Relaxed surfaces of Ag2ZnSiS4 (Pc)

Miller indices refer to the conventional cell with roughly a = 6.4 Å, b = 6.6 Å, c = 10.1 Å, beta = 128.9°. A slab's termination, or an adsorbate's site, needn't be the most stable one. Unless it was free, the lattice is the bulk crystal's, which may come from another functional.

A (010) slab with CO added as an adsorbate (Ag8COS16Si4Zn4), relaxed in r2SCAN with the first 16 atoms held:
34
Lattice="6.4275 0 0 -0.0626 7.9208 0 0 0 25.4119" pbc="T T F"
S 3.731 6.245 5.772
S 4.088 1.813 6.053
Ag 6.006 5.912 6.585
S 1.118 0.067 6.676
Zn 6.206 1.883 6.807
Si 3.283 0.012 6.895
Ag 3.342 4.083 7.047
S 0.741 3.864 7.411
Ag 0.019 0 9.029
S 3.824 7.893 8.981
Si 0.026 4.025 9.43
S 4.32 4.117 9.476
Zn 3.211 6.023 10.211
Ag 3.133 2.021 10.268
S 0.859 5.804 10.251
S 0.628 2.224 10.42
S 3.807 6.205 12.493
Ag 6.307 5.985 12.644
S 4.101 1.839 12.663
Zn 0.023 2.058 12.694
S 1.126 0.16 13.437
Si 3.256 0.077 13.503
Ag 3.209 3.977 13.818
S 0.658 3.927 13.904
S 3.859 7.829 15.533
Ag 0.08 0.01 15.817
Si 0.069 3.913 15.985
Zn 2.984 5.792 16.052
S 4.32 3.959 16.151
S 0.869 5.704 16.851
Ag 3.067 1.908 17.094
S 0.593 2.194 17.058
C 3.998 1.55 18.978
O 4.419 1.695 20.014
